Trigonal CsTlCl2 from first principles

CsTlCl2 was built from CsTlBr2 (P-3m1; itself a randomly generated crystal) by replacing Br by Cl.

How was it computed?
We optimised the atoms and lattice with plane-wave PBE in VASP, keeping the symmetry. We then ran G0W0@PBE (ABINIT) on the result. For comparison we relaxed it with the machine-learned potential PET-MAD-S 1.6.

Computing times, on virtual CPUs of a shared server
Method | k-points | One run
PBE (VASP) | 7×7×3 | not given
PBE0@PBE (GPAW) | 4×4×2 | 41 s on 2 CPUs
G0W0@PBE (ABINIT) | 3×3×2 | not given
PET-MAD-S 1.6 | n/a | under 1 s on 1 CPU
One run is the wall time to compute the 4-atom cell from scratch, at fixed geometry with those k-points, plus any analysis of its bands, orbitals and charges, which differs between methods.

The G0W0@PBE gap is rough, as its k-mesh is coarse. Spin-orbit coupling is left out of the properties listed below, though the crystal holds Tl.

Where are the atoms?
{"space_group": "P-3m1 (No. 164)", "abc_angstrom": [4.689, 4.689, 8.237], "angles": [90, 90, 120], "sites": [["Cl", "2d", 0.6667, 0.3333, 0.2685], ["Cs", "1a", 0, 0, 0], ["Tl", "1b", 0, 0, 0.5]]}

What does the calculation predict?
Property | Method and value
Band gap (eV) | PBE gives 3.54, G0W0@PBE gives 5.60
Formation energy (eV/atom) | PBE gives −1.488, PET-MAD-S 1.6 gives −1.703
Volume per atom (Å³) | PBE gives 39.22, PET-MAD-S 1.6 gives 37.60
Bulk modulus (GPa) | PBE gives 15, PET-MAD-S 1.6 gives 17
Harmonic-mean electron mass (m_e) | PBE gives 0.455
Harmonic-mean hole mass (m_e) | PBE gives 2.11

In PBE the gap is indirect; the valence edge is mainly Cl p and Tl s; the conduction edge is mainly Tl p.

What is known of its stability?
At 0 K, PBE finds a vibration that is very soft or unstable, though PBEsol in the program GPAW finds no imaginary vibration at the zone centre.